Relaxed surfaces of Sc2NiAs (Pmmn)

Miller indices refer to the conventional cell with roughly a = 3.7 Å, b = 3.9 Å, c = 20.9 Å. A slab's termination, or an adsorbate's site, needn't be the most stable one. Unless it was free, the lattice is the bulk crystal's, which may come from another functional.

A (111) slab (12 As, 12 Ni and 24 Sc atoms), relaxed in r2SCAN:
48
Lattice="5.3785 0 0 2.6133 21.0008 0 0 0 22.1393" pbc="T T F"
As 4.077 5.919 7.76
Ni 1.069 2.654 7.94
Sc 3.908 3.329 7.934
Sc 1.379 5.934 8.062
As 1.445 8.59 8.102
Sc 4.136 8.603 8.315
Sc 5.06 19.438 8.29
As 4.165 11.304 8.379
Sc 1.477 11.256 8.596
As 6.854 14.012 8.63
Ni 2.529 1.042 8.679
Ni 7.613 18.901 8.702
Sc 5.192 0.443 8.8
Sc 4.161 13.901 8.875
Sc 6.731 16.54 9.392
Ni 3.934 17.387 9.39
Ni 4.053 2.372 10.197
Sc 1.372 2.967 10.348
Sc 4.129 5.55 10.637
As 1.444 5.618 10.662
Ni 5.579 18.515 10.68
Sc 1.481 8.323 10.932
As 4.169 8.256 10.922
Sc 2.842 0.142 11.053
Sc 2.84 19.139 11.087
As 1.513 11.025 11.217
Sc 4.201 10.958 11.207
Ni 0.103 0.765 11.459
As 4.238 13.662 11.477
Sc 6.932 13.73 11.502
Sc 4.31 16.314 11.791
Ni 7.008 16.908 11.942
Ni 1.748 1.893 12.75
Sc 4.33 2.74 12.747
Sc 1.522 5.379 13.264
Sc 5.868 18.837 13.339
Ni 3.448 0.38 13.438
As 4.207 5.269 13.509
Sc 4.205 8.025 13.544
Ni 3.154 18.239 13.46
As 1.518 7.976 13.76
Sc 1.546 10.677 13.824
Sc 3.236 20.843 13.849
As 4.238 10.69 14.038
Sc 4.304 13.346 14.077
Sc 7.153 15.952 14.205
Ni 4.614 16.626 14.199
As 6.984 13.362 14.38
